Relaxed structures from a DFT study of an ordered monolayer of the amine C10H6F17N (R-NH2 → RNH2*, R = 1H,1H,2H,2H-perfluorodecyl) on bare monoclinic HfO2(001)

They can include metastable forms, forms that only their symmetry keeps from distorting, and reference structures, such as a clean host or a free molecule. Many lattices were held, and may come from another functional. Learned potentials proposed many of the starting structures, and made any amorphous part.

A slab (10 C, 17 F, 6 H, 8 Hf, 1 N and 16 O atoms), relaxed in rev-vdW-DF2 with the first 6 atoms held:
58
Lattice="5.0895 0 0 0 5.1842 0 0 0 42" pbc="T T F"
O 4.043 3.686 1
O 1.29 1.035 1.263
Hf 2.806 4.949 1.895
Hf 0.106 2.399 2.099
O 1.55 3.67 2.667
O 3.633 1.3 2.998
O 3.932 3.967 3.583
O 0.863 1.613 4.001
Hf 2.469 2.817 4.47
Hf 4.742 0.233 4.827
O 1.25 4.205 5.267
O 3.176 1.311 5.749
O 3.597 3.848 6.188
O 0.433 0.978 6.678
Hf 2.059 4.961 7.102
Hf 4.303 2.368 7.49
O 0.849 3.555 7.883
O 2.795 1.247 8.389
O 3.196 3.92 8.882
O 0.084 1.57 9.331
Hf 1.598 2.806 9.758
Hf 3.922 0.234 10.108
O 0.531 4.253 10.631
O 2.783 1.698 10.975
H 3.355 3.343 11.976
N 3.194 4.366 12.065
H 2.17 4.504 12.094
H 4.902 5.093 13.053
C 3.835 4.919 13.275
H 3.37 0.711 13.483
F 1.727 2.892 14.095
H 4.282 3.049 14.305
C 3.785 4.011 14.511
C 2.391 3.711 15.004
F 1.635 4.87 15.106
H 4.345 4.495 15.322
F 3.187 1.922 16.338
C 2.285 2.956 16.372
F 1.028 2.426 16.482
F 3.625 4.625 17.457
C 2.533 3.822 17.655
F 1.438 4.614 17.834
F 4.058 2.437 18.823
F 1.893 1.969 19.038
C 2.81 2.977 18.953
F 3.683 4.802 20.203
C 2.754 3.803 20.287
F 1.514 4.357 20.41
F 4.094 2.138 21.4
C 3.022 2.959 21.587
F 1.914 2.194 21.819
F 4.57 4.353 22.743
C 3.313 3.834 22.854
F 2.412 4.858 22.918
F 4.042 1.976 24.192
C 3.243 3.066 24.215
F 1.979 2.681 24.492
F 3.665 3.898 25.192

A slab (10 C, 17 F, 6 H, 8 Hf, 1 N and 16 O atoms), relaxed in rev-vdW-DF2 with the first 6 atoms held:
58
Lattice="5.0895 0 0 0 5.1842 0 0 0 42" pbc="T T F"
O 4.043 3.686 1
O 1.29 1.035 1.263
Hf 2.806 4.949 1.895
Hf 0.106 2.399 2.099
O 1.55 3.67 2.667
O 3.633 1.3 2.998
O 3.935 3.966 3.582
O 0.861 1.615 4.006
Hf 2.474 2.813 4.467
Hf 4.745 0.229 4.828
O 1.26 4.209 5.259
O 3.176 1.307 5.752
O 3.603 3.84 6.184
O 0.426 0.958 6.688
Hf 2.063 4.953 7.099
Hf 4.3 2.359 7.489
O 0.867 3.523 7.857
O 2.789 1.238 8.395
O 3.208 3.915 8.88
O 0.069 1.573 9.341
Hf 1.603 2.801 9.74
Hf 3.916 0.235 10.117
O 0.554 4.264 10.578
O 2.779 1.702 10.984
H 3.233 3.305 11.933
N 3.45 4.304 12.16
H 4.393 4.271 12.571
H 1.551 5.061 12.554
C 2.48 4.878 13.112
H 2.869 0.669 13.434
H 1.674 3.063 14.048
C 2.231 3.975 14.327
H 3.183 3.662 14.782
F 0.211 5.128 14.865
C 1.442 4.722 15.382
F 2.109 0.691 15.742
F 0.212 2.951 16.365
C 1.169 3.887 16.676
F 2.327 3.235 16.991
F 4.74 0.303 17.558
C 0.708 4.704 17.931
F 1.746 0.319 18.315
F 4.231 3.156 18.849
C 0.281 3.831 19.169
F 1.273 2.928 19.42
F 4.188 0.446 20.193
C 0.018 4.661 20.481
F 1.185 0.07 20.863
F 3.379 3.248 21.342
C 4.573 3.809 21.69
F 0.384 2.812 21.947
F 3.444 0.429 22.778
C 4.354 4.622 23.012
F 0.442 0.001 23.405
F 2.638 3.197 23.933
C 3.822 3.779 24.222
F 4.708 2.823 24.573
F 3.647 4.616 25.27

A slab (10 C, 17 F, 6 H, 8 Hf, 1 N and 16 O atoms), relaxed in rev-vdW-DF2 with the first 6 atoms held:
58
Lattice="5.0895 0 0 0 5.1842 0 0 0 42" pbc="T T F"
O 4.043 3.686 1
O 1.29 1.035 1.263
Hf 2.806 4.949 1.895
Hf 0.106 2.399 2.099
O 1.55 3.67 2.667
O 3.633 1.3 2.998
O 3.934 3.966 3.583
O 0.864 1.612 4.004
Hf 2.473 2.813 4.468
Hf 4.745 0.229 4.827
O 1.256 4.204 5.264
O 3.178 1.307 5.751
O 3.602 3.843 6.187
O 0.432 0.968 6.684
Hf 2.063 4.956 7.101
Hf 4.303 2.362 7.489
O 0.858 3.54 7.873
O 2.793 1.242 8.392
O 3.202 3.916 8.881
O 0.075 1.575 9.336
Hf 1.599 2.801 9.749
Hf 3.926 0.227 10.111
O 0.538 4.258 10.61
O 2.774 1.692 10.983
H 3.183 3.321 11.928
N 3.196 4.355 12.066
H 2.217 4.667 12.155
H 4.977 4.243 13.143
C 3.974 4.674 13.28
H 4.081 0.585 13.357
H 3.002 3.064 14.373
C 3.299 4.113 14.537
H 2.385 4.681 14.778
F 0.213 3.313 15.535
C 4.215 4.15 15.742
F 4.723 0.239 15.918
F 2.941 2.471 16.795
C 3.492 3.701 17.05
F 2.48 4.597 17.277
F 0.165 2.576 18.17
C 4.366 3.597 18.344
F 5.049 4.769 18.497
F 2.651 2.328 19.425
C 3.537 3.34 19.657
F 2.849 4.484 19.943
F 4.954 1.715 20.671
C 4.41 2.945 20.903
F 0.324 3.863 21.033
F 2.59 1.984 22.099
C 3.612 2.879 22.255
F 3.091 4.112 22.524
F 5.006 1.211 23.273
C 4.463 2.443 23.497
F 0.379 3.35 23.682
F 2.681 1.439 24.767
C 3.671 2.355 24.845
F 3.143 3.551 25.181
F 4.536 1.976 25.814

A slab (20 C, 34 F, 12 H, 24 Hf, 2 N and 48 O atoms), relaxed in rev-vdW-DF2 with the first 18 atoms held:
140
Lattice="-10.179 5.1842 0 -5.0895 -5.1842 0 0 0 42" pbc="T T F"
O -11.226 -1.498 1
O -6.136 -1.498 1
O -11.226 3.686 1
O -13.978 1.035 1.263
O -8.889 1.035 1.263
O -3.799 1.035 1.263
Hf -12.462 -0.235 1.895
Hf -7.373 -0.235 1.895
Hf -2.283 -0.235 1.895
Hf -4.983 -2.785 2.099
Hf -10.072 2.399 2.099
Hf -4.983 2.399 2.099
O -8.629 -1.515 2.667
O -3.539 -1.515 2.667
O -8.629 3.67 2.667
O -6.546 -3.885 2.998
O -11.635 1.299 2.998
O -6.546 1.299 2.998
O -11.329 -1.205 3.547
O -6.243 -1.229 3.586
O -11.337 3.969 3.596
O -4.229 -3.595 4.019
O -9.32 1.615 3.997
O -4.212 1.599 3.997
Hf -7.697 2.811 4.436
Hf -7.694 -2.388 4.472
Hf -2.598 -2.41 4.476
Hf -10.538 0.238 4.825
Hf -5.405 0.21 4.81
Hf -5.431 -4.977 4.864
O -8.921 -0.974 5.249
O -3.841 -1.043 5.285
O -8.939 4.164 5.308
O -6.979 1.284 5.68
O -7.013 -3.915 5.761
O -12.13 1.254 5.755
O -11.644 -1.356 6.066
O -6.588 -1.388 6.208
O -1.482 -1.395 6.203
O -4.637 0.939 6.662
O -9.748 1.018 6.692
O -4.689 -4.241 6.774
Hf -8.083 -0.161 7.028
Hf -13.165 -0.251 7.091
Hf -3.038 -0.304 7.089
Hf -5.799 2.428 7.395
Hf -5.929 -2.858 7.55
Hf -10.901 2.413 7.645
O -4.339 -1.635 7.937
O -9.301 -1.512 7.871
O -9.297 3.588 7.997
O -7.31 1.307 8.254
O -7.547 -3.901 8.358
O -12.561 1.266 8.458
O -11.929 -1.275 8.618
O -1.911 -1.266 8.844
O -6.988 -1.209 8.986
O -5.015 1.738 9.316
O -10.142 1.68 9.494
O -5.271 -3.563 9.604
Hf -3.48 -2.49 9.738
Hf -8.292 2.57 9.671
Hf -8.81 -2.011 9.832
Hf -5.939 0.147 10.082
Hf -1.896 0.469 10.148
Hf -11.638 0.179 10.175
O -3.884 -0.611 10.506
O -13.185 -1.017 10.829
O -9.999 -0.823 10.801
O -7.321 1.253 10.869
O -7.788 -3.199 11.095
O -12.565 1.758 11.072
H -9.858 4.411 11.284
N -0.616 -0.615 11.735
H -6.667 -1.852 11.935
H -11.173 3.631 11.951
N -6.183 -0.953 12.148
H -5.245 -1.203 12.487
H -5.43 -3.953 12.725
H -13.515 -0.237 12.742
H -7.888 0.079 12.803
C -0.343 0.162 12.987
H -5.623 1.468 12.98
C -6.94 -0.264 13.236
C -14.242 -0.215 13.568
H -1.166 -0.002 13.7
F -11.511 0.584 13.783
C -6.171 0.946 13.782
H -7.162 -0.974 14.05
H -9.175 3.967 14.024
F -3.734 -3.112 14.193
H -6.872 1.675 14.218
F -8.469 -3.292 14.269
F -4.461 -0.567 14.474
C -13.752 0.758 14.61
C -5.215 0.527 14.881
C -12.237 0.593 14.947
F -11.238 2.76 15.082
C -4.211 1.628 15.334
F -12.072 -0.625 15.549
F -10.018 -2.426 15.606
F -14.465 0.613 15.785
F -6.43 -2.81 15.933
F -9.576 0.499 15.9
C -11.635 1.708 15.874
F -5.936 0.124 15.986
F -2.693 0.086 16.34
F -8.733 2.862 16.36
C -3.334 1.269 16.588
C -10.405 1.224 16.713
F -12.581 2.154 16.74
C -7.336 -2.844 16.954
F -7.938 -1.623 17.053
C -9.578 2.402 17.332
F -4.641 -1.908 17.597
F -10.857 0.426 17.722
F -4.167 1.112 17.656
F -10.421 3.407 17.697
F -6.562 2.761 17.982
F -6.025 -4.368 18.242
C -6.585 -3.125 18.309
F -8.195 0.753 18.364
C -8.729 1.988 18.584
C -5.458 -2.092 18.671
F -13.108 -0.923 18.747
C -7.559 2.982 18.885
F -6.053 -0.904 18.983
F -7.504 -3.101 19.319
F -2.733 -1.057 19.407
F -3.807 -3.609 19.5
F -9.556 1.928 19.668
C -4.562 -2.537 19.879
C -6.934 2.853 20.311
F -10.896 -1.586 20.359
C -3.567 -1.447 20.398
F -6.617 1.564 20.572
F -5.358 -2.9 20.926
F -4.218 -0.369 20.879
F -7.786 3.299 21.257
F -2.829 -1.986 21.394

A slab (20 C, 34 F, 12 H, 24 Hf, 2 N and 48 O atoms), relaxed in rev-vdW-DF2 with the first 18 atoms held:
140
Lattice="-10.179 5.1842 0 -5.0895 -5.1842 0 0 0 42" pbc="T T F"
O -11.226 -1.498 1
O -6.136 -1.498 1
O -11.226 3.686 1
O -13.978 1.035 1.263
O -8.889 1.035 1.263
O -3.799 1.035 1.263
Hf -12.462 -0.235 1.895
Hf -7.373 -0.235 1.895
Hf -2.283 -0.235 1.895
Hf -4.983 -2.785 2.099
Hf -10.072 2.399 2.099
Hf -4.983 2.399 2.099
O -8.629 -1.515 2.667
O -3.539 -1.515 2.667
O -8.629 3.67 2.667
O -6.546 -3.885 2.998
O -11.635 1.299 2.998
O -6.546 1.299 2.998
O -11.33 3.98 3.549
O -11.333 -1.229 3.584
O -6.245 -1.217 3.593
O -4.229 -3.573 3.995
O -9.304 1.6 3.998
O -4.227 1.587 4.019
Hf -2.607 -2.376 4.437
Hf -7.684 -2.413 4.474
Hf -7.693 2.795 4.471
Hf -5.445 -4.949 4.828
Hf -10.494 0.209 4.81
Hf -5.429 0.205 4.862
O -8.927 -1.04 5.278
O -3.85 -1.025 5.309
O -8.921 4.205 5.253
O -12.068 1.283 5.683
O -7.038 -3.933 5.756
O -7.012 1.266 5.758
O -1.466 -1.358 6.07
O -11.674 -1.389 6.204
O -6.568 -1.4 6.198
O -4.652 -4.168 6.693
O -9.73 0.936 6.666
O -4.69 0.936 6.773
Hf -13.167 -0.165 7.031
Hf -8.124 -0.307 7.082
Hf -2.988 -0.255 7.092
Hf -10.888 2.429 7.398
Hf -5.928 2.322 7.547
Hf -5.81 -2.775 7.643
O -9.423 -1.641 7.924
O -9.307 3.676 7.873
O -4.205 -1.602 8.003
O -12.393 1.301 8.265
O -7.547 1.28 8.349
O -7.47 -3.924 8.456
O -1.755 -1.279 8.627
O -6.993 -1.273 8.833
O -12.08 -1.209 8.97
O -10.103 1.747 9.32
O -5.055 -3.509 9.497
O -5.271 1.626 9.593
Hf -3.209 -2.617 9.682
Hf -8.568 -2.495 9.725
Hf -8.811 3.181 9.834
Hf -11.035 0.155 10.066
Hf -6.998 0.458 10.138
Hf -1.465 0.173 10.179
O -8.955 -0.605 10.479
O -3.01 -1.027 10.85
O -10.003 4.362 10.809
O -12.419 1.236 10.878
O -7.49 -3.436 11.069
O -7.778 1.991 11.08
H -4.744 -0.722 11.333
N -5.692 -0.544 11.758
H -6.517 3.239 11.792
H -6.057 -1.468 12.042
N -11.219 -1.019 12.076
H -10.263 -1.181 12.415
H -5.525 1.382 12.608
H -13.082 -0.322 12.758
H -3.344 0.073 12.771
C -5.474 0.337 12.949
H -11.477 1.564 13.087
C -12.09 -0.527 13.184
C -4.097 0.09 13.574
H -6.296 0.185 13.663
F -9.232 0.399 13.656
C -11.585 0.761 13.834
H -12.196 -1.315 13.945
F -6.505 -4.203 13.951
F -8.911 -2.749 13.995
H -4.063 -0.88 14.097
C -10.271 0.585 14.565
H -12.342 1.085 14.566
C -3.711 1.167 14.558
F -9.399 2.804 14.697
C -2.236 1.033 15.048
F -6.363 -1.967 15.179
F -10.298 -0.543 15.362
C -9.874 1.785 15.485
F -2.118 -0.158 15.714
F -4.549 1.145 15.657
C -6.802 -2.997 15.976
F -7.844 0.641 16.001
F -10.996 2.233 16.127
F -4.74 -4.189 16.156
F -7.179 3.144 16.347
F -3.964 -1.772 16.598
C -8.807 1.426 16.575
F -7.808 -2.534 16.764
C -5.618 -3.448 16.902
C -8.098 2.657 17.233
C -4.831 -2.253 17.54
F -9.021 3.631 17.482
F -9.433 0.724 17.564
F -6.122 -4.222 17.903
F -5.71 -1.268 17.874
F -10.232 -2.224 18.094
F -1.857 -1.765 18.331
F -6.89 1.016 18.485
F -13.597 1.328 18.6
C -7.373 2.288 18.582
C -4.014 -2.647 18.819
F -11.662 -0.659 18.766
C -11.266 -1.955 18.943
F -3.406 -0.345 19.061
C -2.902 -1.609 19.19
F -8.29 2.342 19.592
F -4.878 -2.761 19.87
F -8.392 -2.364 20.049
F -9.195 -0.322 20.242
C -10.761 -2.126 20.419
C -2.333 -1.75 20.639
C -9.312 -1.598 20.675
F -1.24 -0.962 20.751
F -5.685 1.734 20.759
F -12.151 2.151 20.878
F -11.602 -1.448 21.25
F -3.239 -1.365 21.561
F -9.065 -1.631 22.003

A slab (20 C, 34 F, 12 H, 24 Hf, 2 N and 48 O atoms), relaxed in rev-vdW-DF2 with the first 18 atoms held:
140
Lattice="-10.179 5.1842 0 -5.0895 -5.1842 0 0 0 42" pbc="T T F"
O -11.226 -1.498 1
O -6.136 -1.498 1
O -11.226 3.686 1
O -13.978 1.035 1.263
O -8.889 1.035 1.263
O -3.799 1.035 1.263
Hf -12.462 -0.235 1.895
Hf -7.373 -0.235 1.895
Hf -2.283 -0.235 1.895
Hf -4.983 -2.785 2.099
Hf -10.072 2.399 2.099
Hf -4.983 2.399 2.099
O -8.629 -1.515 2.667
O -3.539 -1.515 2.667
O -8.629 3.67 2.667
O -6.546 -3.885 2.998
O -11.635 1.299 2.998
O -6.546 1.299 2.998
O -11.34 -1.216 3.591
O -6.248 -1.214 3.585
O -11.334 3.964 3.58
O -4.223 -3.573 3.999
O -9.313 1.611 4.001
O -4.23 1.62 4.005
Hf -7.714 -2.362 4.469
Hf -2.618 -2.368 4.468
Hf -7.711 2.816 4.476
Hf -5.435 -4.954 4.822
Hf -10.526 0.235 4.829
Hf -5.441 0.238 4.829
O -8.931 -0.978 5.274
O -3.832 -0.965 5.254
O -8.933 4.193 5.279
O -6.997 -3.864 5.743
O -12.088 1.312 5.742
O -7.004 1.316 5.757
O -11.672 -1.336 6.211
O -6.582 -1.324 6.186
O -1.488 -1.334 6.183
O -4.656 -4.211 6.665
O -9.738 0.984 6.682
O -4.664 0.971 6.691
Hf -13.211 -0.22 7.11
Hf -8.126 -0.226 7.115
Hf -3.03 -0.229 7.095
Hf -5.87 -2.808 7.462
Hf -10.956 2.375 7.491
Hf -5.885 2.357 7.508
O -4.211 -1.667 7.838
O -9.321 -1.653 7.887
O -9.341 3.582 7.927
O -7.373 -3.934 8.378
O -12.455 1.249 8.37
O -7.393 1.236 8.404
O -12.093 -1.263 8.929
O -6.967 -1.285 8.892
O -1.888 -1.259 8.874
O -4.99 -3.628 9.291
O -10.09 1.572 9.339
O -5.027 1.576 9.354
Hf -3.459 -2.383 9.742
Hf -8.563 -2.411 9.752
Hf -8.611 2.825 9.812
Hf -11.319 0.223 10.124
Hf -6.265 0.223 10.128
Hf -1.133 0.264 10.06
O -4.549 -0.922 10.523
O -9.589 -0.943 10.597
O -9.776 4.221 10.704
O -12.516 1.649 10.945
O -7.413 -3.606 11
O -7.423 1.704 10.998
H -7.169 -1.783 11.998
H -6.858 3.384 12.051
N -11.897 -0.769 12.177
N -6.8 -0.831 12.178
H -12.847 -0.447 12.413
H -4.682 0.785 12.549
H -7.565 -0.276 12.582
H -5.01 -1.754 12.717
H -10.621 1.617 12.667
H -9.971 -0.848 12.97
C -5.708 -1.036 13.166
C -10.954 -0.47 13.288
F -2.822 -0.746 13.386
C -4.969 0.263 13.477
C -10.886 1.037 13.567
F -8.402 -2.877 13.92
H -11.864 1.418 13.899
H -6.11 -1.465 14.093
H -5.585 0.946 14.088
F -8.574 1.074 14.138
F -9.556 3.643 14.072
H -11.257 -1.003 14.203
C -3.677 -0.038 14.207
F -6.644 -4.105 14.474
C -9.85 1.341 14.627
C -2.89 1.245 14.691
C -9.87 2.819 15.128
F -3.91 -0.852 15.303
F -11.149 3.093 15.533
F -10.025 0.538 15.737
F -7.91 -1.216 15.803
F -13.002 0.099 15.816
F -7.639 2.734 15.997
C -8.187 -3.559 16.2
C -8.902 3.16 16.311
F -4.447 1.744 16.422
F -6.142 -2.374 16.49
F -15.123 0.092 16.454
C -7.493 -2.218 16.633
C -13.91 -0.489 16.657
F -2.596 0.626 16.976
F -9.325 2.492 17.421
F -3.573 -3.071 17.65
F -6.755 0.348 17.579
F -11.697 1.353 18.003
C -7.778 -1.758 18.107
C -13.482 -0.216 18.142
F -9.074 -1.332 18.186
C -12.998 1.255 18.398
F -12.467 -1.069 18.473
C -6.834 -0.587 18.573
F -5.587 -1.096 18.794
F -9.469 4.719 18.942
F -7.601 -2.812 18.953
F -2.284 -1.248 19.34
F -8.377 0.931 19.58
F -5.673 1.869 19.638
C -7.314 0.132 19.879
C -13.102 1.689 19.899
F -4.226 -3.227 20.192
F -10.942 2.66 20.296
C -12.258 2.958 20.255
C -6.219 1.029 20.549
F -12.667 0.665 20.693
F -7.705 -0.802 20.796
F -5.241 0.278 21.096
F -2.457 -1.771 21.468
F -6.796 1.763 21.525

A slab (10 C, 17 F, 6 H, 16 Hf, 1 N and 32 O atoms), relaxed in rev-vdW-DF2 with the first 12 atoms held:
82
Lattice="5.0895 0 0 0 10.3684 0 0 0 42" pbc="T T F"
O 4.043 3.686 1
O 4.043 8.87 1
O 1.29 1.035 1.263
O 1.29 6.219 1.263
Hf 2.806 4.949 1.895
Hf 2.806 10.133 1.895
Hf 0.106 2.399 2.099
Hf 0.106 7.583 2.099
O 1.55 3.67 2.667
O 1.55 8.854 2.667
O 3.633 1.3 2.998
O 3.633 6.484 2.998
O 3.929 3.965 3.589
O 3.93 9.152 3.589
O 0.868 1.607 3.998
O 0.871 6.788 3.992
Hf 2.469 2.813 4.475
Hf 2.466 8.001 4.471
Hf 4.743 0.235 4.829
Hf 4.745 5.417 4.823
O 1.239 4.185 5.284
O 1.244 9.381 5.277
O 3.18 1.311 5.749
O 3.193 6.504 5.739
O 3.589 3.845 6.207
O 3.601 9.048 6.199
O 0.441 0.987 6.679
O 0.456 6.177 6.654
Hf 2.047 4.943 7.114
Hf 2.058 10.15 7.114
Hf 4.298 2.355 7.51
Hf 4.323 7.561 7.464
O 0.811 3.581 7.932
O 0.878 8.725 7.903
O 2.807 1.224 8.391
O 2.835 6.424 8.362
O 3.155 3.904 8.908
O 3.225 9.074 8.931
O 0.09 1.541 9.341
O 0.131 6.712 9.269
Hf 1.567 2.805 9.819
Hf 1.638 7.945 9.762
Hf 3.985 5.415 10.043
Hf 3.938 0.218 10.159
O 0.552 9.354 10.64
O 0.422 4.217 10.676
O 2.729 1.64 10.952
O 2.792 6.72 10.983
H 3.277 8.462 11.947
H 2.121 9.649 12.015
N 3.144 9.484 12.084
F 0.141 1.514 12.577
F 3.578 3.725 12.96
H 2.586 1.343 13.176
H 4.661 9.546 13.541
C 3.591 9.799 13.465
F 0.594 3.816 13.686
C 4.576 1.725 13.794
C 3.326 0.896 13.857
C 4.451 3.282 13.92
H 3.054 9.148 14.168
F 2.614 5.628 14.51
F 0.388 1.316 14.77
F 4.772 6.029 14.841
H 2.943 0.952 14.884
C 3.953 3.822 15.306
C 3.674 5.373 15.326
F 2.784 3.186 15.635
F 2.02 7.746 15.877
F 4.889 3.524 16.253
F 4.15 8.176 16.351
C 3.358 5.958 16.753
C 3.034 7.495 16.759
F 1.896 10.156 17.148
F 2.282 5.296 17.274
F 4.439 5.756 17.556
C 2.592 8.074 18.147
C 2.573 9.641 18.205
F 3.827 10.141 18.203
F 1.33 7.637 18.42
F 3.432 7.642 19.13
F 1.956 10.024 19.341

A slab (10 C, 17 F, 6 H, 16 Hf, 1 N and 32 O atoms), relaxed in rev-vdW-DF2 with the first 12 atoms held:
82
Lattice="5.0895 0 0 0 10.3684 0 0 0 42" pbc="T T F"
O 4.043 3.686 1
O 4.043 8.87 1
O 1.29 1.035 1.263
O 1.29 6.219 1.263
Hf 2.806 4.949 1.895
Hf 2.806 10.133 1.895
Hf 0.106 2.399 2.099
Hf 0.106 7.583 2.099
O 1.55 3.67 2.667
O 1.55 8.854 2.667
O 3.633 1.3 2.998
O 3.633 6.484 2.998
O 3.93 3.964 3.587
O 3.931 9.152 3.589
O 0.868 1.607 3.998
O 0.871 6.788 3.991
Hf 2.471 2.811 4.474
Hf 2.467 8 4.47
Hf 4.745 0.235 4.83
Hf 4.746 5.417 4.822
O 1.241 4.185 5.281
O 1.246 9.381 5.276
O 3.193 6.502 5.738
O 3.18 1.309 5.75
O 3.59 3.841 6.204
O 3.602 9.046 6.199
O 0.441 0.983 6.68
O 0.456 6.173 6.651
Hf 2.047 4.939 7.111
Hf 2.058 10.148 7.115
Hf 4.296 2.351 7.511
Hf 4.324 7.559 7.462
O 0.811 3.575 7.929
O 0.883 8.717 7.898
O 2.806 1.221 8.394
O 2.834 6.423 8.359
O 3.156 3.9 8.899
O 3.228 9.072 8.934
O 0.094 1.532 9.342
O 0.133 6.705 9.265
Hf 1.571 2.798 9.815
Hf 1.642 7.933 9.757
Hf 3.987 5.408 10.038
Hf 3.945 0.211 10.169
O 0.546 9.338 10.632
O 0.419 4.206 10.671
O 2.75 1.656 10.954
O 2.789 6.707 10.98
H 3.226 8.464 11.96
H 2.076 9.659 11.959
N 3.093 9.487 12.088
F 0.227 1.287 12.571
H 2.702 1.43 13.126
F 3.844 3.681 13.113
C 3.444 9.785 13.503
F 0.935 3.527 13.569
H 4.455 9.392 13.691
C 3.354 0.913 13.847
C 4.702 1.568 13.797
C 4.777 3.122 13.947
H 2.756 9.234 14.165
F 5.028 5.865 14.472
F 0.458 1.034 14.766
H 2.95 1.05 14.858
F 2.923 5.39 15.004
C 4.534 3.688 15.389
C 4.224 5.237 15.384
F 3.461 3.054 15.959
F 2.929 7.718 16.12
F 0.018 8.126 16.056
F 0.543 3.428 16.152
C 4.437 5.95 16.764
C 4.116 7.489 16.754
F 0.652 5.817 17.138
F 3.384 10.252 17.254
F 3.638 5.342 17.692
F 0.378 10.035 17.935
C 4.018 8.129 18.183
C 4.188 9.685 18.189
F 2.79 7.842 18.701
F 4.974 7.605 19.001
F 3.843 10.161 19.403

A slab (10 C, 17 F, 6 H, 16 Hf, 1 N and 32 O atoms), relaxed in rev-vdW-DF2 with the first 12 atoms held:
82
Lattice="5.0895 0 0 0 10.3684 0 0 0 42" pbc="T T F"
O 4.043 3.686 1
O 4.043 8.87 1
O 1.29 1.035 1.263
O 1.29 6.219 1.263
Hf 2.806 4.949 1.895
Hf 2.806 10.133 1.895
Hf 0.106 2.399 2.099
Hf 0.106 7.583 2.099
O 1.55 3.67 2.667
O 1.55 8.854 2.667
O 3.633 1.3 2.998
O 3.633 6.484 2.998
O 3.931 3.967 3.586
O 3.929 9.15 3.59
O 0.87 1.605 3.994
O 0.866 6.793 3.999
Hf 2.47 2.814 4.469
Hf 2.469 7.997 4.474
Hf 4.747 0.232 4.826
Hf 4.742 5.418 4.827
O 1.248 4.2 5.271
O 1.241 9.368 5.287
O 3.194 1.317 5.741
O 3.179 6.495 5.747
O 3.606 3.86 6.194
O 3.59 9.029 6.211
O 0.458 0.988 6.657
O 0.437 6.168 6.683
Hf 2.058 4.963 7.105
Hf 2.05 10.129 7.119
Hf 4.331 2.377 7.465
Hf 4.296 7.541 7.51
O 0.893 3.53 7.891
O 0.81 8.765 7.934
O 2.845 1.239 8.368
O 2.802 6.406 8.386
O 3.242 3.881 8.917
O 3.151 9.093 8.918
O 0.142 1.531 9.281
O 0.074 6.738 9.352
Hf 1.653 2.768 9.768
Hf 1.565 7.994 9.82
Hf 3.986 0.244 10.053
Hf 3.932 5.393 10.135
O 0.588 4.205 10.597
O 0.4 9.383 10.693
O 2.804 1.557 10.995
O 2.698 6.801 10.956
H 3.376 3.378 12.149
N 3.428 4.409 12.215
H 0.307 6.433 12.291
H 2.488 4.754 12.452
H 3.831 6.859 13.031
H 0.186 4.147 13.175
C 4.745 6.264 13.171
C 4.386 4.78 13.301
F 1.687 8.574 13.398
F 4.609 8.931 13.743
H 3.943 4.575 14.287
C 0.649 8.358 14.263
C 0.413 6.806 14.359
F 1.659 6.194 14.462
F 0.534 0.868 14.648
F 2.646 0.226 14.897
C 1.41 0.21 15.47
F 4.836 6.534 15.534
C 0.953 9.076 15.619
F 2.863 2.695 15.808
F 0.731 3.173 16.166
F 1.947 8.39 16.261
F 4.909 9.031 16.376
C 1.823 2.528 16.68
C 1.481 1.001 16.825
F 2.714 5.286 16.976
F 0.274 0.922 17.454
F 2.435 0.418 17.611
C 2.217 3.202 18.046
F 0.792 5.139 18.045
C 2.088 4.76 18.054
F 3.515 2.892 18.323
F 1.427 2.72 19.047
F 2.67 5.243 19.173
